Relaxed surfaces of V2O5 (P21/m)

Miller indices refer to the conventional cell with roughly a = 7.1 Å, b = 3.5 Å, c = 6.3 Å, beta = 90.1°. A slab's termination, or an adsorbate's site, needn't be the most stable one. Unless it was free, the lattice is the bulk crystal's, which may come from another functional.

A (100) slab (20 O and 8 V atoms), relaxed in r2SCAN+rVV10:
28
Lattice="3.5369 0 0 0 6.2614 0 0 0 28.5911" pbc="T T F"
O 2.653 2.075 7.272
O 2.653 6.07 8.638
V 2.653 1.665 8.773
O 0.884 1.684 9.384
O 2.653 3.565 9.515
V 2.653 5.098 10.06
O 0.884 5.406 10.536
O 2.653 0.971 10.996
V 0.884 1.286 11.47
O 0.884 2.821 12.005
O 2.653 4.698 12.146
V 0.884 4.72 12.753
O 0.884 0.306 12.891
O 2.653 2.109 14.329
O 0.884 4.323 14.262
O 2.653 6.125 15.7
V 2.653 1.712 15.838
O 0.884 1.734 16.445
O 2.653 3.611 16.586
V 2.653 5.145 17.121
O 0.884 5.46 17.595
O 2.653 1.026 18.055
V 0.884 1.333 18.531
O 0.884 2.867 19.076
O 2.653 4.748 19.207
V 0.884 4.767 19.818
O 0.884 0.362 19.953
O 0.884 4.357 21.319

A (100) slab (30 O and 12 V atoms), relaxed in r2SCAN+rVV10 with the first 16 atoms held:
42
Lattice="3.5369 0 0 0 6.2614 0 0 0 35.6336" pbc="T T F"
O 2.653 2.111 14.322
O 0.884 4.321 14.269
O 2.653 6.127 15.692
V 2.653 1.713 15.832
O 0.884 1.736 16.438
O 2.653 3.612 16.578
V 2.653 5.146 17.114
O 0.884 5.46 17.588
O 2.653 1.028 18.046
V 0.884 1.342 18.52
O 0.884 2.876 19.055
O 2.653 4.752 19.195
V 0.884 4.776 19.802
O 0.884 0.362 19.942
O 0.884 4.378 21.311
O 2.653 2.167 21.365
O 2.653 2.072 7.278
O 2.653 6.068 8.645
V 2.653 1.664 8.779
O 0.884 1.681 9.39
O 2.653 3.563 9.521
V 2.653 5.096 10.067
O 0.884 5.403 10.544
O 2.653 0.97 11.002
V 0.884 1.285 11.476
O 0.884 2.819 12.011
O 2.653 4.696 12.153
V 0.884 4.718 12.759
O 0.884 0.305 12.897
O 2.653 6.183 22.736
V 2.653 1.77 22.874
O 0.884 1.793 23.481
O 2.653 3.669 23.623
V 2.653 5.203 24.158
O 0.884 5.518 24.631
O 2.653 1.085 25.09
V 0.884 1.392 25.567
O 0.884 2.926 26.112
O 2.653 4.807 26.243
V 0.884 4.825 26.854
O 0.884 0.42 26.988
O 0.884 4.416 28.356
